Relaxed structures from a DFT study of Hf on Ru's site at the prismatic ⟨a⟩ edge dislocation in Ru (P63/mmc)

They can include metastable forms and reference structures, such as a clean host or a free molecule. Learned potentials proposed many of the starting structures, and made any amorphous part.

The defect in the dipole's cell (HfRu647), relaxed in PBEsol with the first 418 atoms held:
648
Lattice="36.5623 0 0 1.2785 27.9945 0 0 0 8.4954" pbc="T T T"
Ru 16.396 1.511 0.001
Ru 13.59 1.647 0.001
Ru 35.95 1.571 0.001
Ru 2.203 1.706 0.001
Ru 5.069 1.844 0.001
Ru 10.767 1.772 0.001
Ru 7.897 1.909 0.001
Ru 20.654 3.629 0.001
Ru 17.89 3.741 0.001
Ru 31.65 3.666 0.001
Ru 34.426 3.784 0.001
Ru 0.657 3.914 0.001
Ru 15.121 3.865 0.001
Ru 12.313 3.998 0.001
Ru 3.474 4.056 0.001
Ru 9.509 4.143 0.001
Ru 6.395 4.243 0.001
Ru 22.066 5.915 0.001
Ru 24.777 5.869 0.001
Ru 27.488 5.876 0.001
Ru 30.207 5.932 0.001
Ru 19.352 6 0.001
Ru 32.933 6.026 0.001
Ru 16.627 6.112 0.001
Ru 35.669 6.143 0.001
Ru 13.882 6.231 0.001
Ru 1.887 6.271 0.001
Ru 4.671 6.44 0
Ru 8.126 6.424 0.002
Ru 11.076 6.373 0.001
Ru 23.445 8.224 0.001
Ru 26.122 8.202 0.002
Ru 28.802 8.229 0.001
Ru 20.774 8.295 0.001
Ru 31.477 8.304 0.001
Ru 18.115 8.397 0.001
Ru 34.137 8.417 0.001
Ru 15.479 8.521 0.001
Ru 36.764 8.554 0.001
Ru 2.775 8.739 0.001
Ru 12.884 8.674 0.001
Ru 5.314 8.927 0
Ru 10.343 8.872 0.001
Ru 7.816 8.973 0
Ru 24.787 10.545 0.002
Ru 27.44 10.544 0.001
Ru 22.142 10.601 0.001
Ru 30.089 10.6 0.002
Ru 19.509 10.702 0.001
Ru 32.725 10.705 0.001
Ru 16.89 10.828 0.001
Ru 35.343 10.842 0.001
Ru 1.378 11.002 0.001
Ru 14.286 10.968 0.001
Ru 11.699 11.111 0
Ru 3.963 11.15 0
Ru 9.12 11.232 0
Ru 6.54 11.268 0
Ru 20.863 13.015 0.002
Ru 18.256 13.143 0.001
Ru 33.964 13.14 0.001
Ru 15.657 13.281 0.001
Ru 36.562 13.297 0.001
Ru 2.6 13.446 0.001
Ru 13.059 13.422 0.001
Ru 10.453 13.534 0
Ru 5.211 13.555 0
Ru 7.834 13.588 0
Ru 17.01 15.596 0.001
Ru 1.245 15.732 0.001
Ru 14.404 15.726 0.001
Ru 3.868 15.844 0.001
Ru 11.784 15.834 0.001
Ru 6.508 15.903 0
Ru 9.151 15.898 0
Ru 15.769 18.034 0.001
Ru 2.503 18.141 0.001
Ru 13.133 18.141 0.001
Ru 5.159 18.216 0.001
Ru 7.822 18.243 0
Ru 10.483 18.217 0.001
Ru 14.523 20.439 0.001
Ru 3.776 20.514 0.001
Ru 11.845 20.524 0.001
Ru 6.469 20.566 0.001
Ru 9.158 20.57 0.001
Ru 15.982 22.708 0.001
Ru 2.343 22.786 0.001
Ru 13.249 22.813 0.001
Ru 5.077 22.868 0.001
Ru 7.804 22.904 0.001
Ru 10.526 22.884 0.001
Ru 3.651 25.136 0.001
Ru 14.694 25.067 0.001
Ru 6.417 25.216 0.001
Ru 9.171 25.229 0.001
Ru 11.925 25.176 0.001
Ru 16.175 27.292 0.001
Ru 2.173 27.36 0.001
Ru 13.38 27.418 0.001
Ru 4.981 27.483 0.001
Ru 10.567 27.534 0.001
Ru 7.786 27.562 0.001
Ru 14.957 0.839 2.125
Ru 0.827 0.902 2.125
Ru 3.659 1.037 2.125
Ru 12.157 0.965 2.125
Ru 6.496 1.134 2.125
Ru 9.307 1.102 2.125
Ru 19.245 2.928 2.125
Ru 16.472 3.05 2.125
Ru 33.07 2.978 2.125
Ru 35.86 3.106 2.125
Ru 2.108 3.243 2.125
Ru 13.678 3.187 2.125
Ru 10.872 3.315 2.124
Ru 4.968 3.399 2.125
Ru 7.934 3.515 2.124
Ru 23.413 5.112 2.125
Ru 26.134 5.093 2.125
Ru 28.861 5.13 2.125
Ru 20.689 5.183 2.125
Ru 31.595 5.213 2.125
Ru 17.957 5.288 2.125
Ru 34.339 5.323 2.125
Ru 0.541 5.446 2.125
Ru 15.217 5.404 2.125
Ru 12.43 5.527 2.125
Ru 3.346 5.568 2.125
Ru 6.318 5.638 2.125
Ru 9.603 5.611 2.124
Ru 24.779 7.427 2.125
Ru 27.469 7.432 2.125
Ru 22.092 7.472 2.125
Ru 30.161 7.484 2.125
Ru 19.414 7.556 2.125
Ru 32.845 7.577 2.125
Ru 16.748 7.666 2.125
Ru 35.508 7.695 2.125
Ru 1.57 7.84 2.125
Ru 14.112 7.795 2.125
Ru 4.108 8.04 2.125
Ru 6.596 8.019 2.122
Ru 11.534 7.96 2.124
Ru 9.025 8.075 2.125
Ru 23.453 9.779 2.125
Ru 26.115 9.755 2.125
Ru 28.778 9.782 2.125
Ru 20.803 9.855 2.125
Ru 31.433 9.858 2.125
Ru 18.169 9.961 2.125
Ru 34.069 9.974 2.125
Ru 15.552 10.085 2.125
Ru 36.681 10.11 2.125
Ru 12.957 10.219 2.124
Ru 2.706 10.267 2.124
Ru 5.28 10.43 2.124
Ru 10.38 10.374 2.124
Ru 7.823 10.495 2.124
Ru 22.152 12.162 2.125
Ru 19.533 12.269 2.125
Ru 32.691 12.267 2.125
Ru 16.926 12.399 2.125
Ru 35.298 12.409 2.125
Ru 14.328 12.541 2.125
Ru 1.331 12.571 2.125
Ru 3.927 12.704 2.124
Ru 11.735 12.678 2.124
Ru 6.529 12.803 2.124
Ru 9.135 12.777 2.124
Ru 18.28 14.714 2.125
Ru 15.679 14.852 2.125
Ru 36.534 14.86 2.125
Ru 2.579 14.997 2.124
Ru 13.073 14.981 2.124
Ru 5.198 15.096 2.124
Ru 7.83 15.126 2.124
Ru 10.457 15.081 2.124
Ru 17.046 17.167 2.125
Ru 1.212 17.295 2.125
Ru 14.427 17.294 2.125
Ru 3.847 17.399 2.124
Ru 11.796 17.395 2.124
Ru 6.497 17.454 2.124
Ru 9.149 17.451 2.124
Ru 15.822 19.598 2.125
Ru 2.46 19.695 2.125
Ru 13.163 19.7 2.124
Ru 5.136 19.769 2.124
Ru 7.815 19.795 2.124
Ru 10.493 19.772 2.124
Ru 14.585 21.995 2.125
Ru 3.73 22.066 2.125
Ru 6.45 22.121 2.124
Ru 9.16 22.127 2.124
Ru 11.872 22.081 2.124
Ru 2.289 24.333 2.125
Ru 16.049 24.255 2.125
Ru 5.052 24.422 2.124
Ru 10.537 24.442 2.125
Ru 13.284 24.367 2.125
Ru 7.796 24.463 2.124
Ru 17.544 26.485 2.125
Ru 14.748 26.611 2.125
Ru 37.363 26.559 2.125
Ru 3.606 26.682 2.125
Ru 11.949 26.733 2.125
Ru 6.4 26.777 2.125
Ru 9.174 26.795 2.124
Ru 16.396 1.511 4.249
Ru 13.59 1.647 4.249
Ru 35.95 1.571 4.249
Ru 2.203 1.706 4.249
Ru 5.069 1.844 4.248
Ru 10.767 1.772 4.249
Ru 7.897 1.909 4.248
Ru 20.654 3.629 4.249
Ru 17.89 3.741 4.249
Ru 31.65 3.666 4.249
Ru 34.426 3.784 4.249
Ru 0.657 3.914 4.249
Ru 15.121 3.864 4.249
Ru 12.313 3.998 4.249
Ru 3.474 4.056 4.248
Ru 9.509 4.143 4.249
Ru 6.395 4.243 4.249
Ru 22.066 5.915 4.249
Ru 24.777 5.869 4.249
Ru 27.488 5.876 4.249
Ru 30.207 5.932 4.249
Ru 19.352 6 4.249
Ru 32.933 6.026 4.249
Ru 16.627 6.112 4.249
Ru 35.669 6.143 4.249
Ru 13.882 6.231 4.248
Ru 1.887 6.271 4.248
Ru 4.671 6.439 4.248
Ru 8.126 6.424 4.25
Ru 11.076 6.373 4.249
Ru 23.445 8.224 4.249
Ru 26.122 8.202 4.249
Ru 28.802 8.229 4.249
Ru 20.774 8.295 4.249
Ru 31.477 8.304 4.249
Ru 18.115 8.397 4.249
Ru 34.137 8.417 4.249
Ru 15.479 8.521 4.249
Ru 36.764 8.554 4.249
Ru 2.775 8.739 4.248
Ru 12.884 8.674 4.248
Ru 5.314 8.927 4.248
Ru 10.343 8.872 4.249
Ru 7.816 8.973 4.247
Ru 24.787 10.545 4.249
Ru 27.44 10.544 4.249
Ru 22.142 10.601 4.249
Ru 30.089 10.6 4.249
Ru 19.509 10.702 4.249
Ru 32.725 10.705 4.249
Ru 16.89 10.828 4.249
Ru 35.343 10.842 4.249
Ru 1.378 11.002 4.248
Ru 14.286 10.968 4.249
Ru 11.699 11.111 4.248
Ru 3.963 11.15 4.248
Ru 9.12 11.232 4.248
Ru 6.54 11.268 4.248
Ru 20.863 13.015 4.249
Ru 18.256 13.143 4.249
Ru 33.964 13.14 4.249
Ru 15.657 13.281 4.249
Ru 36.562 13.297 4.249
Ru 2.6 13.446 4.248
Ru 13.059 13.422 4.248
Ru 10.453 13.534 4.248
Ru 5.211 13.555 4.248
Ru 7.834 13.588 4.248
Ru 17.01 15.596 4.249
Ru 1.245 15.732 4.248
Ru 14.404 15.726 4.248
Ru 3.868 15.844 4.248
Ru 11.784 15.834 4.248
Ru 6.508 15.903 4.248
Ru 9.151 15.898 4.248
Ru 15.769 18.034 4.249
Ru 2.503 18.141 4.248
Ru 13.133 18.141 4.248
Ru 5.159 18.216 4.248
Ru 7.822 18.243 4.248
Ru 10.483 18.217 4.248
Ru 14.523 20.439 4.248
Ru 3.776 20.514 4.248
Ru 11.845 20.524 4.248
Ru 6.469 20.566 4.248
Ru 9.158 20.57 4.248
Ru 15.982 22.708 4.249
Ru 2.343 22.786 4.249
Ru 13.249 22.813 4.248
Ru 5.077 22.868 4.248
Ru 7.804 22.904 4.248
Ru 10.526 22.884 4.248
Ru 3.651 25.136 4.249
Ru 14.694 25.067 4.249
Ru 6.417 25.216 4.248
Ru 9.171 25.229 4.248
Ru 11.925 25.176 4.248
Ru 16.175 27.292 4.249
Ru 2.173 27.36 4.249
Ru 13.38 27.418 4.249
Ru 4.981 27.483 4.249
Ru 10.567 27.534 4.248
Ru 7.786 27.562 4.248
Ru 14.957 0.839 6.372
Ru 0.827 0.902 6.372
Ru 3.659 1.037 6.372
Ru 12.157 0.965 6.373
Ru 6.496 1.134 6.372
Ru 9.307 1.102 6.372
Ru 19.245 2.928 6.373
Ru 16.472 3.05 6.373
Ru 33.07 2.978 6.373
Ru 35.86 3.106 6.372
Ru 2.108 3.243 6.372
Ru 13.678 3.187 6.373
Ru 10.872 3.315 6.372
Ru 4.968 3.399 6.372
Ru 7.934 3.515 6.372
Ru 23.413 5.112 6.373
Ru 26.134 5.093 6.373
Ru 28.861 5.13 6.373
Ru 20.689 5.183 6.373
Ru 31.595 5.213 6.373
Ru 17.957 5.288 6.373
Ru 34.339 5.323 6.372
Ru 0.541 5.446 6.372
Ru 15.217 5.404 6.373
Ru 12.43 5.527 6.373
Ru 3.346 5.568 6.373
Ru 6.318 5.638 6.373
Ru 9.602 5.611 6.372
Ru 24.779 7.427 6.373
Ru 27.469 7.432 6.373
Ru 22.092 7.472 6.373
Ru 30.161 7.484 6.373
Ru 19.414 7.556 6.373
Ru 32.845 7.577 6.372
Ru 16.748 7.666 6.373
Ru 35.508 7.695 6.373
Ru 1.57 7.84 6.373
Ru 14.112 7.795 6.372
Ru 4.108 8.04 6.372
Ru 6.596 8.019 6.37
Ru 11.534 7.96 6.372
Ru 9.025 8.075 6.372
Ru 23.453 9.779 6.373
Ru 26.115 9.755 6.373
Ru 28.778 9.782 6.373
Ru 20.803 9.855 6.373
Ru 31.433 9.858 6.373
Ru 18.169 9.961 6.373
Ru 34.069 9.974 6.373
Ru 15.552 10.085 6.372
Ru 36.681 10.11 6.372
Ru 12.957 10.219 6.372
Ru 2.706 10.267 6.372
Ru 5.28 10.43 6.371
Ru 10.38 10.374 6.372
Ru 7.823 10.495 6.371
Ru 22.152 12.162 6.373
Ru 19.533 12.269 6.373
Ru 32.691 12.267 6.373
Ru 16.926 12.399 6.372
Ru 35.298 12.409 6.372
Ru 14.328 12.541 6.372
Ru 1.331 12.571 6.372
Ru 3.927 12.704 6.372
Ru 11.735 12.678 6.372
Ru 6.529 12.803 6.371
Ru 9.135 12.777 6.371
Ru 18.28 14.714 6.372
Ru 15.679 14.852 6.372
Ru 36.534 14.86 6.372
Ru 2.579 14.997 6.372
Ru 13.073 14.981 6.372
Ru 5.198 15.096 6.371
Ru 7.83 15.126 6.372
Ru 10.457 15.081 6.371
Ru 17.046 17.167 6.372
Ru 1.212 17.295 6.372
Ru 14.427 17.294 6.372
Ru 3.847 17.399 6.372
Ru 11.796 17.395 6.372
Ru 6.497 17.454 6.372
Ru 9.149 17.451 6.372
Ru 15.822 19.598 6.372
Ru 2.46 19.695 6.372
Ru 13.163 19.7 6.372
Ru 5.136 19.769 6.372
Ru 7.815 19.795 6.372
Ru 10.493 19.772 6.372
Ru 14.585 21.995 6.372
Ru 3.73 22.066 6.372
Ru 6.45 22.121 6.372
Ru 9.16 22.127 6.372
Ru 11.872 22.081 6.372
Ru 2.289 24.333 6.372
Ru 16.049 24.255 6.372
Ru 5.052 24.422 6.372
Ru 10.537 24.442 6.372
Ru 13.284 24.367 6.372
Ru 7.796 24.463 6.372
Ru 17.544 26.485 6.372
Ru 14.748 26.611 6.372
Ru 37.363 26.559 6.372
Ru 3.606 26.682 6.372
Ru 11.949 26.733 6.372
Ru 6.4 26.777 6.372
Ru 9.174 26.795 6.372
Ru 24.766 1.205 0.001
Ru 27.538 1.225 0.001
Ru 21.984 1.264 0.001
Ru 30.34 1.32 0.001
Ru 19.191 1.384 0.001
Ru 33.139 1.439 0.001
Ru 26.142 3.536 0.002
Ru 23.401 3.553 0.001
Ru 28.887 3.576 0.002
Ru 23.478 12.912 0.002
Ru 26.106 12.868 0.002
Ru 28.738 12.9 0.002
Ru 31.358 12.996 0.001
Ru 24.801 15.215 0.002
Ru 27.406 15.193 0.002
Ru 22.202 15.321 0.001
Ru 30.013 15.282 0.002
Ru 32.607 15.428 0.001
Ru 19.608 15.451 0.001
Ru 35.201 15.589 0.001
Ru 26.109 17.501 0.002
Ru 28.672 17.529 0.002
Ru 23.555 17.615 0.001
Ru 31.235 17.729 0.002
Ru 20.978 17.774 0.001
Ru 18.384 17.908 0.001
Ru 33.819 17.886 0.001
Ru 36.431 18.024 0.001
Ru 27.371 19.832 0.003
Ru 22.39 20.023 0.001
Ru 24.927 19.988 0.001
Ru 29.82 19.981 0.001
Ru 19.824 20.197 0.001
Ru 32.374 20.157 0.001
Ru 17.188 20.327 0.001
Ru 34.992 20.302 0.001
Ru 1.092 20.421 0.001
Hf 27.491 22.348 0.001
Ru 24.356 22.355 0.002
Ru 30.62 22.412 0.001
Ru 21.482 22.47 0.001
Ru 18.72 22.589 0.001
Ru 33.403 22.556 0.001
Ru 36.162 22.675 0.001
Ru 25.879 24.563 0.002
Ru 29.053 24.63 0.001
Ru 23.078 24.668 0.001
Ru 20.242 24.812 0.001
Ru 31.827 24.754 0.002
Ru 17.467 24.944 0.001
Ru 34.655 24.895 0.001
Ru 37.431 25.02 0.001
Ru 27.438 26.846 0.002
Ru 24.627 26.919 0.001
Ru 21.782 27.023 0.001
Ru 30.289 26.98 0.001
Ru 33.117 27.095 0.001
Ru 18.977 27.16 0.001
Ru 35.927 27.231 0.001
Ru 26.15 0.432 2.124
Ru 23.366 0.473 2.128
Ru 28.968 0.532 2.125
Ru 20.557 0.577 2.124
Ru 31.768 0.638 2.124
Ru 17.763 0.704 2.125
Ru 34.581 0.771 2.125
Ru 22.012 2.821 2.125
Ru 24.771 2.769 2.126
Ru 27.52 2.784 2.126
Ru 30.292 2.866 2.124
Ru 24.785 12.098 2.125
Ru 27.429 12.094 2.125
Ru 30.068 12.153 2.125
Ru 26.101 14.407 2.126
Ru 28.726 14.441 2.127
Ru 23.483 14.46 2.126
Ru 31.339 14.547 2.126
Ru 20.877 14.573 2.125
Ru 33.937 14.702 2.125
Ru 27.396 16.73 2.127
Ru 24.814 16.759 2.123
Ru 29.98 16.836 2.127
Ru 22.237 16.885 2.126
Ru 19.648 17.023 2.125
Ru 32.561 16.995 2.125
Ru 35.158 17.155 2.125
Ru 26.111 19.03 2.128
Ru 28.635 19.042 2.127
Ru 23.595 19.125 2.11
Ru 21.05 19.318 2.128
Ru 31.162 19.262 2.122
Ru 33.737 19.442 2.126
Ru 18.457 19.472 2.125
Ru 36.363 19.582 2.125
Ru 22.808 21.601 2.114
Ru 32.07 21.721 2.126
Ru 20.05 21.765 2.126
Ru 17.305 21.881 2.124
Ru 34.833 21.856 2.126
Ru 1.007 21.971 2.125
Ru 24.405 23.823 2.12
Ru 30.463 23.928 2.118
Ru 21.62 24.001 2.121
Ru 18.811 24.128 2.126
Ru 33.29 24.089 2.125
Ru 36.077 24.213 2.125
Ru 26.001 26.094 2.137
Ru 23.183 26.219 2.125
Ru 28.914 26.175 2.124
Ru 20.338 26.348 2.124
Ru 31.732 26.294 2.125
Ru 34.561 26.429 2.125
Ru 29.242 21.543 2.172
Ru 27.58 23.859 2.186
Ru 25.925 21.588 2.366
Ru 24.77 1.202 4.249
Ru 27.536 1.22 4.249
Ru 21.982 1.266 4.249
Ru 30.345 1.325 4.249
Ru 19.19 1.385 4.249
Ru 33.139 1.44 4.249
Ru 26.142 3.537 4.249
Ru 23.4 3.554 4.249
Ru 28.888 3.577 4.249
Ru 23.478 12.913 4.249
Ru 26.105 12.869 4.249
Ru 28.738 12.899 4.249
Ru 31.357 12.998 4.249
Ru 24.8 15.217 4.249
Ru 27.406 15.193 4.249
Ru 22.2 15.316 4.249
Ru 30.012 15.287 4.249
Ru 32.606 15.426 4.249
Ru 19.609 15.452 4.249
Ru 35.201 15.589 4.249
Ru 26.111 17.498 4.249
Ru 23.555 17.622 4.249
Ru 28.658 17.555 4.25
Ru 31.233 17.73 4.249
Ru 20.978 17.772 4.249
Ru 18.385 17.908 4.249
Ru 33.818 17.887 4.249
Ru 36.431 18.025 4.249
Ru 24.907 19.896 4.249
Ru 29.823 19.941 4.249
Ru 22.405 20.034 4.25
Ru 19.823 20.202 4.249
Ru 32.366 20.158 4.249
Ru 17.187 20.328 4.249
Ru 34.991 20.304 4.249
Ru 1.093 20.422 4.249
Ru 24.254 22.371 4.249
Ru 27.677 22.421 4.249
Ru 30.607 22.428 4.249
Ru 21.492 22.468 4.249
Ru 18.712 22.589 4.249
Ru 33.404 22.555 4.249
Ru 36.163 22.675 4.249
Ru 25.931 24.472 4.249
Ru 29.057 24.636 4.249
Ru 23.068 24.685 4.249
Ru 20.248 24.809 4.249
Ru 31.824 24.753 4.249
Ru 17.465 24.946 4.248
Ru 34.654 24.895 4.249
Ru 37.432 25.021 4.249
Ru 24.618 26.905 4.249
Ru 27.445 26.853 4.249
Ru 21.778 27.028 4.249
Ru 30.305 26.988 4.249
Ru 33.114 27.094 4.249
Ru 18.978 27.159 4.249
Ru 35.928 27.231 4.249
Ru 27.337 19.972 4.252
Ru 25.92 21.587 6.133
Ru 29.241 21.543 6.326
Ru 27.578 23.858 6.311
Ru 26.15 0.432 6.374
Ru 23.367 0.473 6.37
Ru 28.968 0.532 6.373
Ru 20.557 0.576 6.374
Ru 31.768 0.639 6.373
Ru 17.763 0.704 6.372
Ru 34.58 0.771 6.372
Ru 22.012 2.821 6.373
Ru 24.77 2.769 6.372
Ru 27.52 2.784 6.372
Ru 30.292 2.866 6.373
Ru 24.785 12.097 6.373
Ru 27.429 12.094 6.373
Ru 30.068 12.153 6.373
Ru 26.101 14.407 6.373
Ru 28.726 14.44 6.372
Ru 23.483 14.46 6.372
Ru 31.339 14.547 6.372
Ru 20.877 14.573 6.373
Ru 33.937 14.702 6.373
Ru 27.396 16.73 6.372
Ru 24.814 16.759 6.374
Ru 29.98 16.835 6.372
Ru 22.237 16.885 6.373
Ru 19.648 17.023 6.373
Ru 32.561 16.995 6.373
Ru 35.158 17.155 6.372
Ru 26.111 19.029 6.37
Ru 28.635 19.042 6.373
Ru 23.595 19.125 6.387
Ru 21.05 19.318 6.37
Ru 31.162 19.262 6.376
Ru 33.737 19.442 6.372
Ru 18.457 19.472 6.372
Ru 36.363 19.582 6.373
Ru 22.808 21.602 6.384
Ru 32.069 21.721 6.372
Ru 20.05 21.765 6.372
Ru 17.306 21.881 6.373
Ru 34.833 21.856 6.372
Ru 1.007 21.972 6.373
Ru 24.405 23.823 6.377
Ru 30.463 23.928 6.381
Ru 21.62 24.001 6.376
Ru 18.812 24.128 6.371
Ru 33.29 24.089 6.373
Ru 36.077 24.213 6.372
Ru 26.002 26.095 6.361
Ru 23.182 26.22 6.372
Ru 28.913 26.175 6.374
Ru 20.339 26.348 6.373
Ru 31.732 26.294 6.372
Ru 34.561 26.429 6.372
